Relaxed structures: Cmcm YGe3(010) on Fm-3m NaCl(100)

5 cells of YGe3(010) on 5 of NaCl(100), with [20-1] along [01-3]; the film is strained by +1.0% and −1.8% in the plane and +0.4% along its normal. The learned potential PET-MAD placed the film on the substrate, for up to three pairs of terminations. DFT then relaxed up to 6 Å on each side of the interface, with the rest of the substrate held and the rest of the film rigid, and the same atoms of each slab alone.

The interface (35 Cl, 60 Ge, 35 Na and 20 Y atoms), relaxed in r2SCAN+rVV10:
150
Lattice="3.9255 7.8509 0 -7.8509 3.9255 0 0 0 51.84" pbc="T T F"
Cl -1.96 1.96 6.766
Cl -5.885 5.886 6.766
Cl -1.96 5.886 6.766
Cl 1.966 5.886 6.766
Cl -1.96 9.811 6.766
Na -7.848 3.925 6.872
Na -3.922 3.925 6.872
Na 0.003 3.924 6.872
Na -3.922 7.85 6.872
Na 0.003 7.85 6.872
Na -1.952 1.968 9.58
Cl -7.848 3.925 9.611
Cl -3.923 3.925 9.611
Cl 0.002 3.925 9.611
Na -5.877 5.893 9.58
Na -1.952 5.893 9.58
Na 1.974 5.893 9.58
Cl -3.923 7.85 9.611
Cl 0.003 7.85 9.611
Na -1.952 9.819 9.58
Na 0 0 12.378
Cl -1.963 1.963 12.378
Na -3.926 3.925 12.378
Na 0 3.925 12.378
Cl -5.888 5.888 12.378
Cl -1.963 5.888 12.378
Cl 1.963 5.888 12.378
Na -3.925 7.851 12.378
Na 0 7.851 12.378
Cl -1.963 9.814 12.378
Cl 0 0 15.154
Na -1.963 1.963 15.154
Cl -3.926 3.925 15.154
Cl 0 3.925 15.154
Na -5.888 5.888 15.154
Na -1.963 5.888 15.154
Na 1.963 5.888 15.154
Cl -3.925 7.851 15.154
Cl 0 7.851 15.154
Na -1.963 9.814 15.154
Na 0 0 17.929
Cl -1.963 1.963 17.929
Na -3.926 3.925 17.929
Na 0 3.925 17.929
Cl -5.888 5.888 17.929
Cl -1.963 5.888 17.929
Cl 1.963 5.888 17.929
Na -3.925 7.851 17.929
Na 0 7.851 17.929
Cl -1.963 9.814 17.929
Na -1.969 9.815 20.629
Cl -3.955 3.915 20.726
Cl -0.005 3.928 20.694
Cl -3.905 7.863 20.728
Cl -0.008 7.881 20.727
Cl -3.928 11.749 20.729
Na -1.924 1.979 20.773
Na -5.902 5.93 20.777
Na -1.96 5.85 20.776
Na 1.914 5.875 20.775
Cl -1.974 9.819 23.382
Na -4.293 4.061 23.494
Na -3.575 7.723 23.501
Na 0.123 8.236 23.471
Na -4.073 11.399 23.478
Cl -1.578 1.835 23.622
Na -0.011 3.929 23.572
Cl -2.087 5.526 23.588
Cl 1.554 6.024 23.626
Cl -5.783 6.259 23.587
Y -1.977 9.825 26.357
Y -0.442 1.236 26.467
Y -2.718 4.348 26.468
Y 0.414 6.636 26.469
Y -5.163 7.451 26.468
Ge -5.508 4.691 27.022
Ge -2.373 7.108 27.021
Ge 0.74 9.423 27.062
Ge -4.694 10.227 27.063
Ge -0.015 3.936 27.166
Ge -4.354 3.15 28.719
Ge -3.527 8.648 28.719
Ge 1.168 2.35 28.783
Ge -1.198 5.523 28.782
Ge 1.948 7.862 28.764
Y -1.585 2.763 29.73
Y 1.555 5.11 29.731
Y -3.941 5.899 29.722
Y -0.799 8.265 29.713
Y -3.156 11.384 29.713
Ge -0.409 1.188 31.991
Ge -3.159 1.586 31.961
Ge -0.019 3.942 31.961
Ge -2.764 4.328 31.991
Ge -5.514 4.727 31.961
Ge 3.122 6.297 31.961
Ge 0.376 6.684 31.991
Ge -2.374 7.082 31.961
Ge -5.119 7.469 31.991
Ge -1.979 9.824 31.991
Ge -3.155 1.577 34.432
Ge -0.015 3.933 34.432
Ge -5.511 4.718 34.432
Ge 3.125 6.288 34.432
Ge -2.37 7.073 34.432
Ge -0.41 1.19 34.461
Ge -2.766 4.331 34.461
Ge 0.375 6.686 34.461
Ge -5.121 7.471 34.461
Ge -1.981 9.826 34.461
Y 1.162 2.366 36.716
Y -4.334 3.152 36.716
Y -1.193 5.507 36.716
Y 1.947 7.862 36.716
Y -3.549 8.647 36.716
Ge -1.586 2.759 37.702
Ge -7.082 3.544 37.702
Ge 1.554 5.114 37.702
Ge -3.941 5.899 37.702
Ge -0.801 8.255 37.702
Ge -0.409 1.191 39.289
Ge -2.764 4.331 39.289
Ge 0.376 6.686 39.289
Ge -5.119 7.471 39.289
Ge -1.979 9.827 39.289
Y -3.157 1.582 40.275
Y -0.016 3.938 40.275
Y -5.512 4.723 40.275
Y 3.124 6.293 40.275
Y -2.372 7.078 40.275
Ge -1.593 2.763 42.548
Ge -7.089 3.548 42.548
Ge 1.547 5.118 42.548
Ge -3.949 5.903 42.548
Ge -0.808 8.258 42.548
Ge 1.168 2.371 42.574
Ge -4.327 3.156 42.574
Ge -1.187 5.511 42.574
Ge 1.954 7.867 42.574
Ge -3.542 8.652 42.574
Ge -1.574 2.75 45.048
Ge -7.07 3.535 45.048
Ge 1.566 5.105 45.048
Ge -3.93 5.89 45.048
Ge -0.789 8.245 45.048
Ge 1.17 2.358 45.066
Ge -4.326 3.143 45.066
Ge -1.185 5.498 45.066
Ge 1.955 7.854 45.066
Ge -3.541 8.639 45.066

The strained slab of Cmcm YGe3(010) alone (60 Ge and 20 Y atoms), relaxed in r2SCAN+rVV10:
80
Lattice="3.9255 7.8509 0 -7.8509 3.9255 0 0 0 32" pbc="T T F"
Y -0.413 1.192 6.669
Y -2.768 4.333 6.669
Y 0.373 6.688 6.669
Y -5.123 7.473 6.669
Y -1.983 9.828 6.669
Ge -3.16 1.585 7.301
Ge -0.02 3.94 7.301
Ge -5.516 4.725 7.301
Ge 3.121 6.295 7.301
Ge -2.375 7.08 7.301
Ge 1.157 2.369 8.981
Ge -4.338 3.155 8.981
Ge -1.198 5.51 8.981
Ge 1.943 7.865 8.981
Ge -3.553 8.65 8.981
Y -1.591 2.761 9.948
Y -7.086 3.546 9.948
Y 1.55 5.117 9.948
Y -3.946 5.902 9.948
Y -0.805 8.257 9.948
Ge -0.414 1.19 12.216
Ge -3.165 1.588 12.187
Ge -0.024 3.943 12.187
Ge -2.77 4.33 12.216
Ge -5.52 4.728 12.187
Ge 3.116 6.298 12.187
Ge 0.371 6.685 12.216
Ge -2.38 7.084 12.187
Ge -5.125 7.47 12.216
Ge -1.985 9.826 12.216
Ge -0.416 1.192 14.686
Ge -0.021 3.934 14.657
Ge -2.771 4.332 14.686
Ge -5.516 4.719 14.657
Ge 3.12 6.29 14.657
Ge 0.369 6.688 14.686
Ge -2.376 7.075 14.657
Ge -5.127 7.473 14.686
Ge 0.764 9.43 14.657
Ge -1.986 9.828 14.686
Y 1.156 2.368 16.941
Y -4.34 3.153 16.941
Y -1.199 5.508 16.941
Y 1.941 7.864 16.941
Y -3.554 8.649 16.941
Ge -1.592 2.761 17.927
Ge -7.087 3.546 17.927
Ge 1.549 5.116 17.927
Ge -3.947 5.901 17.927
Ge -0.807 8.256 17.927
Ge -0.414 1.192 19.514
Ge -2.77 4.333 19.514
Ge 0.371 6.688 19.514
Ge -5.125 7.473 19.514
Ge -1.985 9.828 19.514
Y -3.162 1.584 20.5
Y -0.022 3.939 20.5
Y -5.518 4.724 20.5
Y 3.118 6.295 20.5
Y -2.377 7.08 20.5
Ge 1.163 2.372 22.799
Ge -1.599 2.764 22.773
Ge -4.333 3.158 22.799
Ge -7.095 3.549 22.773
Ge 1.542 5.119 22.773
Ge -1.193 5.513 22.799
Ge -3.954 5.904 22.773
Ge 1.948 7.868 22.799
Ge -0.814 8.26 22.773
Ge -3.548 8.653 22.799
Ge 1.164 2.36 25.291
Ge -1.58 2.751 25.273
Ge -4.331 3.145 25.291
Ge 1.56 5.106 25.273
Ge -1.191 5.5 25.291
Ge -3.935 5.892 25.273
Ge 1.95 7.855 25.291
Ge -0.795 8.247 25.273
Ge -3.546 8.64 25.291
Ge -3.15 11.387 25.273

The interface (35 Cl, 60 Ge, 35 Na and 20 Y atoms), relaxed in r2SCAN+rVV10:
150
Lattice="3.9255 7.8509 0 -7.8509 3.9255 0 0 0 51.84" pbc="T T F"
Cl -1.96 1.96 6.588
Cl -5.885 5.886 6.588
Cl -1.96 5.886 6.588
Cl 1.966 5.886 6.588
Cl -1.96 9.811 6.588
Na -7.848 3.925 6.694
Na -3.922 3.925 6.694
Na 0.003 3.924 6.694
Na -3.922 7.85 6.694
Na 0.003 7.85 6.694
Na -1.952 1.968 9.402
Cl -7.848 3.925 9.433
Cl -3.923 3.925 9.433
Cl 0.002 3.925 9.433
Na -5.877 5.893 9.402
Na -1.952 5.893 9.402
Na 1.974 5.893 9.402
Cl -3.923 7.85 9.433
Cl 0.003 7.85 9.433
Na -1.952 9.819 9.402
Na 0 0 12.2
Cl -1.963 1.963 12.2
Na -3.926 3.925 12.2
Na 0 3.925 12.2
Cl -5.888 5.888 12.2
Cl -1.963 5.888 12.2
Cl 1.963 5.888 12.2
Na -3.925 7.851 12.2
Na 0 7.851 12.2
Cl -1.963 9.814 12.2
Cl 0 0 14.976
Na -1.963 1.963 14.976
Cl -3.926 3.925 14.976
Cl 0 3.925 14.976
Na -5.888 5.888 14.976
Na -1.963 5.888 14.976
Na 1.963 5.888 14.976
Cl -3.925 7.851 14.976
Cl 0 7.851 14.976
Na -1.963 9.814 14.976
Na 0 0 17.752
Cl -1.963 1.963 17.752
Na -3.926 3.925 17.752
Na 0 3.925 17.752
Cl -5.888 5.888 17.752
Cl -1.963 5.888 17.752
Cl 1.963 5.888 17.752
Na -3.925 7.851 17.752
Na 0 7.851 17.752
Cl -1.963 9.814 17.752
Cl 0.001 0.002 20.526
Na -1.962 1.965 20.542
Cl -3.927 3.928 20.526
Cl 0 3.927 20.524
Na -5.889 5.891 20.541
Na -1.964 5.892 20.543
Na 1.962 5.89 20.543
Cl -3.925 7.854 20.526
Cl -0.001 7.855 20.524
Na -1.964 9.817 20.543
Na -0.004 0.003 23.292
Cl -1.961 1.966 23.322
Na -3.922 3.93 23.291
Na -0.001 3.932 23.288
Cl -5.89 5.892 23.325
Cl -1.965 5.895 23.32
Cl 1.962 5.889 23.317
Na -3.925 7.856 23.292
Na 0 7.854 23.286
Cl -1.96 9.823 23.331
Ge -0.624 1.818 26.714
Ge -3.346 2.222 26.701
Ge -0.23 4.584 26.683
Ge -2.966 4.993 26.714
Ge -5.722 5.357 26.698
Ge 2.914 6.899 26.694
Ge 0.189 7.306 26.71
Ge -2.556 7.718 26.691
Ge -5.343 8.103 26.716
Ge -2.163 10.455 26.711
Ge -0.227 4.569 29.139
Ge -2.574 7.725 29.149
Ge -0.607 1.822 29.184
Ge -3.361 2.227 29.16
Ge -2.975 4.968 29.181
Ge -5.719 5.357 29.163
Ge 2.93 6.935 29.152
Ge 0.174 7.327 29.169
Ge -5.319 8.099 29.18
Ge -2.182 10.465 29.188
Y 0.957 3.006 31.474
Y -4.538 3.791 31.474
Y -1.398 6.146 31.474
Y 1.742 8.501 31.474
Y -3.753 9.286 31.474
Ge -1.79 3.398 32.46
Ge -7.286 4.183 32.46
Ge 1.35 5.753 32.46
Ge -4.146 6.539 32.46
Ge -1.005 8.894 32.46
Ge -0.613 1.83 34.047
Ge -2.969 4.97 34.047
Ge 0.172 7.325 34.047
Ge -5.324 8.111 34.047
Ge -2.183 10.466 34.047
Y -3.361 2.222 35.033
Y -0.221 4.577 35.033
Y -5.717 5.362 35.033
Y 2.92 6.932 35.033
Y -2.576 7.717 35.033
Ge 0.957 3.005 37.317
Ge -1.793 3.403 37.288
Ge -4.539 3.79 37.317
Ge -7.289 4.188 37.288
Ge 1.347 5.758 37.288
Ge -1.398 6.145 37.317
Ge -4.149 6.543 37.288
Ge 1.742 8.5 37.317
Ge -1.008 8.899 37.288
Ge -3.754 9.286 37.317
Ge 0.955 3.007 39.787
Ge -1.79 3.394 39.758
Ge -4.54 3.792 39.787
Ge -7.285 4.179 39.758
Ge 1.351 5.749 39.758
Ge -1.4 6.147 39.787
Ge -4.145 6.535 39.758
Ge 1.741 8.503 39.787
Ge -1.005 8.89 39.758
Ge -3.755 9.288 39.787
Y -0.611 1.827 42.02
Y -2.966 4.968 42.02
Y 0.174 7.323 42.02
Y -5.322 8.108 42.02
Y -2.181 10.463 42.02
Ge -3.357 2.22 43.003
Ge -0.217 4.576 43.003
Ge -5.713 5.361 43.003
Ge 2.923 6.931 43.003
Ge -2.572 7.716 43.003
Ge 0.961 3.006 44.703
Ge -4.535 3.791 44.703
Ge -1.395 6.147 44.703
Ge 1.746 8.502 44.703
Ge -3.75 9.287 44.703
Y -1.787 3.4 45.265
Y -7.283 4.186 45.265
Y 1.354 5.756 45.265
Y -4.142 6.541 45.265
Y -1.002 8.896 45.265

The strained slab of Cmcm YGe3(010) alone (60 Ge and 20 Y atoms), relaxed in r2SCAN+rVV10:
80
Lattice="3.9255 7.8509 0 -7.8509 3.9255 0 0 0 32" pbc="T T F"
Ge -0.607 1.824 6.745
Ge -3.354 2.218 6.721
Ge -0.213 4.574 6.722
Ge -2.963 4.968 6.745
Ge -5.709 5.357 6.721
Ge 2.926 6.929 6.721
Ge 0.179 7.321 6.745
Ge -2.569 7.712 6.722
Ge -5.317 8.107 6.744
Ge -2.177 10.464 6.745
Ge -0.61 1.83 9.21
Ge -3.359 2.225 9.178
Ge -0.219 4.579 9.179
Ge -2.965 4.967 9.209
Ge -5.714 5.365 9.178
Ge 2.922 6.935 9.178
Ge 0.174 7.325 9.21
Ge -2.573 7.721 9.179
Ge -5.321 8.109 9.21
Ge -2.181 10.463 9.21
Y 0.957 3.01 11.499
Y -4.539 3.795 11.499
Y -1.398 6.15 11.499
Y 1.742 8.506 11.499
Y -3.753 9.291 11.499
Ge -1.791 3.403 12.485
Ge -7.286 4.188 12.485
Ge 1.35 5.758 12.485
Ge -4.146 6.543 12.485
Ge -1.006 8.898 12.485
Ge -0.613 1.834 14.072
Ge -2.969 4.975 14.072
Ge 0.172 7.33 14.072
Ge -5.324 8.115 14.072
Ge -2.184 10.47 14.072
Y -3.361 2.226 15.058
Y -0.221 4.581 15.058
Y -5.717 5.366 15.058
Y 2.919 6.937 15.058
Y -2.576 7.722 15.058
Ge 0.957 3.009 17.342
Ge -1.794 3.408 17.313
Ge -4.539 3.794 17.342
Ge -7.289 4.193 17.313
Ge 1.347 5.763 17.313
Ge -1.399 6.149 17.342
Ge -4.149 6.548 17.313
Ge 1.742 8.505 17.342
Ge -1.008 8.903 17.313
Ge -3.754 9.29 17.342
Ge 0.955 3.011 19.812
Ge -1.79 3.398 19.783
Ge -4.54 3.796 19.812
Ge -7.286 4.184 19.783
Ge 1.35 5.754 19.783
Ge -1.4 6.152 19.812
Ge -4.145 6.539 19.783
Ge 1.74 8.507 19.812
Ge -1.005 8.894 19.783
Ge -3.755 9.292 19.812
Y -0.611 1.831 22.045
Y -2.967 4.972 22.045
Y 0.174 7.327 22.045
Y -5.322 8.112 22.045
Y -2.181 10.467 22.045
Ge -3.358 2.225 23.028
Ge -0.217 4.58 23.028
Ge -5.713 5.365 23.028
Ge 2.923 6.935 23.028
Ge -2.572 7.72 23.028
Ge 0.96 3.01 24.728
Ge -4.535 3.796 24.728
Ge -1.395 6.151 24.728
Ge 1.745 8.506 24.728
Ge -3.75 9.291 24.728
Y -1.787 3.405 25.29
Y -7.283 4.19 25.29
Y 1.353 5.76 25.29
Y -4.142 6.545 25.29
Y -1.002 8.9 25.29

The interface (35 Cl, 60 Ge, 35 Na and 20 Y atoms), relaxed in r2SCAN+rVV10:
150
Lattice="3.9255 7.8509 0 -7.8509 3.9255 0 0 0 53.76" pbc="T T F"
Cl -1.96 1.96 7.4
Cl -5.885 5.886 7.4
Cl -1.96 5.886 7.4
Cl 1.966 5.886 7.4
Cl -1.96 9.811 7.4
Na -7.848 3.925 7.506
Na -3.922 3.925 7.506
Na 0.003 3.924 7.506
Na -3.922 7.85 7.506
Na 0.003 7.85 7.506
Na -1.952 1.968 10.214
Cl -7.848 3.925 10.245
Cl -3.923 3.925 10.245
Cl 0.002 3.925 10.245
Na -5.877 5.893 10.214
Na -1.952 5.893 10.214
Na 1.974 5.893 10.214
Cl -3.923 7.85 10.245
Cl 0.003 7.85 10.245
Na -1.952 9.819 10.214
Na 0 0 13.012
Cl -1.963 1.963 13.012
Na -3.926 3.925 13.012
Na 0 3.925 13.012
Cl -5.888 5.888 13.012
Cl -1.963 5.888 13.012
Cl 1.963 5.888 13.012
Na -3.925 7.851 13.012
Na 0 7.851 13.012
Cl -1.963 9.814 13.012
Cl 0 0 15.788
Na -1.963 1.963 15.788
Cl -3.926 3.925 15.788
Cl 0 3.925 15.788
Na -5.888 5.888 15.788
Na -1.963 5.888 15.788
Na 1.963 5.888 15.788
Cl -3.925 7.851 15.788
Cl 0 7.851 15.788
Na -1.963 9.814 15.788
Na 0 0 18.564
Cl -1.963 1.963 18.564
Na -3.926 3.925 18.564
Na 0 3.925 18.564
Cl -5.888 5.888 18.564
Cl -1.963 5.888 18.564
Cl 1.963 5.888 18.564
Na -3.925 7.851 18.564
Na 0 7.851 18.564
Cl -1.963 9.814 18.564
Cl -0.01 0.006 21.34
Na -1.967 1.97 21.348
Cl -3.928 3.933 21.317
Cl 0.001 3.932 21.342
Na -1.966 5.898 21.341
Cl -3.936 7.858 21.334
Cl 0.005 7.851 21.336
Na -1.965 9.817 21.33
Na -5.894 5.892 21.353
Na 1.961 5.892 21.374
Na -3.927 3.949 24.048
Na -0.006 0.006 24.093
Cl -1.98 1.972 24.138
Na -0.016 3.935 24.092
Cl -1.977 5.903 24.109
Na -3.913 7.862 24.084
Na -0.015 7.857 24.09
Cl -1.966 9.835 24.079
Cl -5.892 5.893 24.151
Cl 1.963 5.887 24.219
Ge -4.05 2.209 27.237
Ge -0.174 1.782 27.433
Ge -4.945 7.838 27.429
Ge -0.555 4.244 27.49
Ge 0.063 7.602 27.506
Ge 3.08 7.285 27.6
Ge -2.533 7.676 27.635
Ge -3.012 4.406 27.669
Ge -2.492 10.182 27.811
Ge -5.619 5.54 27.988
Y 1.431 5.676 29.538
Y -1.62 3.218 30.121
Y -7.118 4.091 30.141
Y -3.918 6.351 30.086
Y -0.932 8.803 30.113
Ge -3.692 9.169 30.942
Ge 1.157 2.939 30.965
Ge -4.382 3.658 31.018
Ge -1.189 6.013 30.975
Ge 1.833 8.326 30.972
Ge -3.22 2.1 32.562
Ge -0.08 4.455 32.562
Ge -5.576 5.241 32.562
Ge 3.06 6.811 32.562
Ge -2.435 7.596 32.562
Y -0.473 1.707 33.548
Y -2.828 4.847 33.548
Y 0.312 7.203 33.548
Y -5.183 7.988 33.548
Y -2.043 10.343 33.548
Ge 1.095 2.888 35.803
Ge -1.65 3.275 35.832
Ge -4.401 3.674 35.803
Ge -7.146 4.06 35.832
Ge 1.49 5.63 35.832
Ge -1.26 6.029 35.803
Ge -4.005 6.415 35.832
Ge 1.88 8.384 35.803
Ge -0.865 8.771 35.832
Ge -3.615 9.169 35.803
Ge 1.099 2.879 38.273
Ge -1.652 3.277 38.302
Ge -4.397 3.665 38.273
Ge -7.147 4.062 38.302
Ge 1.489 5.633 38.302
Ge -1.256 6.02 38.273
Ge -4.007 6.418 38.302
Ge 1.884 8.375 38.273
Ge -0.867 8.773 38.302
Ge -3.612 9.16 38.273
Y -3.22 2.098 40.557
Y -0.08 4.454 40.557
Y -5.575 5.239 40.557
Y 3.061 6.809 40.557
Y -2.435 7.594 40.557
Ge -0.472 1.706 41.543
Ge -2.827 4.846 41.543
Ge 0.313 7.202 41.543
Ge -5.183 7.987 41.543
Ge -2.042 10.342 41.543
Ge -1.648 3.277 43.133
Ge -7.144 4.062 43.133
Ge 1.492 5.632 43.133
Ge -4.004 6.417 43.133
Ge -0.863 8.773 43.133
Y 1.1 2.883 44.053
Y -4.396 3.668 44.053
Y -1.256 6.023 44.053
Y 1.885 8.379 44.053
Y -3.611 9.164 44.053
Ge -0.466 1.7 46.503
Ge -3.208 2.106 46.513
Ge -0.068 4.461 46.513
Ge -2.821 4.841 46.503
Ge -5.563 5.246 46.513
Ge 3.073 6.816 46.513
Ge 0.319 7.196 46.503
Ge -2.423 7.601 46.513
Ge -5.177 7.981 46.503
Ge -2.036 10.336 46.503

The strained slab of Cmcm YGe3(010) alone (60 Ge and 20 Y atoms), relaxed in r2SCAN+rVV10:
80
Lattice="3.9255 7.8509 0 -7.8509 3.9255 0 0 0 33.6" pbc="T T F"
Ge -5.591 4.821 7.108
Ge -5.134 8.76 7.12
Ge -3.1 5.274 7.165
Ge 0.266 4.623 7.327
Ge -3.446 1.758 7.37
Ge -2.92 7.713 7.399
Ge -0.014 1.68 7.465
Ge 0.303 7.217 7.484
Ge 2.803 7.192 7.71
Ge -1.851 10.257 7.683
Y -1.692 3.313 9.357
Y -7.156 3.984 9.911
Y -4.168 6.419 9.863
Y -0.956 8.705 9.942
Y 1.419 5.674 9.96
Ge 1.857 8.444 10.744
Ge 0.974 2.884 10.793
Ge -4.412 3.643 10.78
Ge -1.391 5.953 10.759
Ge -3.699 9.135 10.819
Ge -3.291 2.094 12.369
Ge -0.151 4.449 12.369
Ge -5.647 5.234 12.369
Ge 2.99 6.804 12.369
Ge -2.506 7.589 12.369
Y -0.544 1.7 13.355
Y -2.899 4.841 13.355
Y 0.241 7.196 13.355
Y -5.254 7.981 13.355
Y -2.114 10.336 13.355
Ge 1.024 2.882 15.61
Ge -1.721 3.268 15.639
Ge -4.471 3.667 15.61
Ge -7.217 4.054 15.639
Ge 1.419 5.624 15.639
Ge -1.331 6.022 15.61
Ge -4.076 6.409 15.639
Ge 1.809 8.377 15.61
Ge -0.936 8.764 15.639
Ge -3.686 9.162 15.61
Ge 1.028 2.873 18.081
Ge -1.723 3.271 18.11
Ge -4.468 3.658 18.081
Ge -7.218 4.056 18.11
Ge 1.418 5.626 18.11
Ge -1.327 6.013 18.081
Ge -4.078 6.411 18.11
Ge 1.813 8.368 18.081
Ge -0.938 8.767 18.11
Ge -3.683 9.154 18.081
Y -3.291 2.092 20.364
Y -0.151 4.447 20.364
Y -5.646 5.232 20.364
Y 2.99 6.802 20.364
Y -2.506 7.587 20.364
Ge -0.543 1.699 21.35
Ge -2.898 4.84 21.35
Ge 0.242 7.195 21.35
Ge -5.254 7.98 21.35
Ge -2.113 10.335 21.35
Ge -1.719 3.271 22.94
Ge -7.215 4.056 22.94
Ge 1.421 5.626 22.94
Ge -4.075 6.411 22.94
Ge -0.934 8.766 22.94
Y 1.029 2.876 23.861
Y -4.467 3.661 23.861
Y -1.327 6.017 23.861
Y 1.814 8.372 23.861
Y -3.682 9.157 23.861
Ge -0.537 1.694 26.311
Ge -3.279 2.099 26.32
Ge -0.138 4.454 26.32
Ge -2.892 4.834 26.311
Ge -5.634 5.24 26.32
Ge 3.002 6.81 26.32
Ge 0.248 7.189 26.311
Ge -2.494 7.595 26.32
Ge -5.247 7.975 26.311
Ge -2.107 10.33 26.311
